Relaxed structures: Pm-3m PrCd(100) on Fm-3m LiF(100)

1 cell of PrCd(100) on 2 of LiF(100), with [001] along [001]; the film is strained by +3.0% and +3.0% in the plane and −6.5% along its normal. The learned potential PET-MAD placed the film on the substrate, for up to three pairs of terminations. DFT then relaxed up to 6 Å on each side of the interface, with the rest of the substrate held and the rest of the film rigid, and the same atoms of each slab alone.

The interface (3 Cd, 18 F, 18 Li and 3 Pr atoms), relaxed in r2SCAN+rVV10:
42
Lattice="2.8046 2.8046 0 -2.8046 2.8046 0 0 0 43.2" pbc="T T F"
F -1.398 1.402 7.424
F -1.398 4.207 7.424
Li -2.803 2.803 7.507
Li 0.001 2.803 7.507
Li -1.398 1.404 9.44
Li -1.398 4.209 9.44
F -2.802 2.804 9.451
F 0.003 2.804 9.451
Li 0 0 11.44
F -1.402 1.402 11.44
F 1.402 1.402 11.44
Li 0 2.805 11.44
F 0 0 13.423
Li -1.402 1.402 13.423
Li 1.402 1.402 13.423
F 0 2.805 13.423
Li 0 0 15.406
F -1.402 1.402 15.406
F 1.402 1.402 15.406
Li 0 2.805 15.406
F 0 0 17.389
Li -1.402 1.402 17.389
Li 1.402 1.402 17.389
F 0 2.805 17.389
Li 0 0 19.382
F -1.403 1.403 19.375
F 1.402 1.403 19.383
Li 0 2.805 19.382
F 0 0 21.38
Li -1.403 1.403 21.392
Li 1.402 1.403 21.352
F 0 2.805 21.38
F -1.403 1.403 23.261
Li 0 0.001 23.416
Li -0.001 2.805 23.417
F 1.402 1.403 23.667
Pr 1.401 1.404 26.418
Cd -1.403 1.405 28.211
Pr 1.401 1.405 30.085
Cd -1.404 1.403 31.967
Pr -1.403 4.198 33.883
Cd 1.403 4.197 35.643

The strained slab of Pm-3m PrCd(100) alone (3 Cd and 3 Pr atoms), relaxed in r2SCAN+rVV10:
6
Lattice="2.8046 2.8046 0 -2.8046 2.8046 0 0 0 22.4" pbc="T T F"
Pr 1.401 1.419 6.636
Cd -1.403 1.419 8.36
Pr 1.401 1.419 10.246
Cd -1.404 1.42 12.113
Pr 1.401 1.41 14.03
Cd -1.401 1.409 15.789

The interface (3 Cd, 18 F, 18 Li and 3 Pr atoms), relaxed in r2SCAN+rVV10:
42
Lattice="2.8046 2.8046 0 -2.8046 2.8046 0 0 0 40.96" pbc="T T F"
F -1.398 1.402 6.552
Li -2.803 2.803 6.634
Li 0.001 2.803 6.634
F -1.398 4.207 6.552
Li -1.398 1.404 8.568
F -2.802 2.804 8.579
F 0.003 2.804 8.579
Li -1.398 4.209 8.568
Li 0 0 10.568
F -1.402 1.402 10.568
F 1.402 1.402 10.568
Li 0 2.805 10.568
F 0 0 12.551
Li -1.402 1.402 12.551
Li 1.402 1.402 12.551
F 0 2.805 12.551
Li 0 0 14.534
F -1.402 1.402 14.534
F 1.402 1.402 14.534
Li 0 2.805 14.534
F 0 0 16.517
Li -1.402 1.402 16.517
Li 1.402 1.402 16.517
F 0 2.805 16.517
F -1.402 1.403 18.507
F 1.403 1.403 18.506
Li -0.002 2.805 18.503
Li 2.803 2.804 18.501
F 0 0.001 20.501
Li -1.402 1.404 20.492
Li 1.402 1.404 20.514
F 0 2.806 20.501
Li -0.001 0.001 22.484
F 1.402 1.404 22.481
Li -0.003 2.807 22.48
F -1.403 1.405 22.552
Cd 1.397 4.208 25.307
Pr 1.398 1.404 27.084
Cd -1.407 1.411 29.029
Pr 1.398 1.414 30.873
Cd -1.403 1.414 32.806
Pr 1.404 1.411 34.485

The strained slab of Pm-3m PrCd(100) alone (3 Cd and 3 Pr atoms), relaxed in r2SCAN+rVV10:
6
Lattice="2.8046 2.8046 0 -2.8046 2.8046 0 0 0 22.4" pbc="T T F"
Cd -1.402 1.412 6.629
Pr 1.401 1.412 8.39
Cd -1.404 1.42 10.297
Pr 1.397 1.416 12.16
Cd -1.403 1.417 14.092
Pr 1.403 1.413 15.771
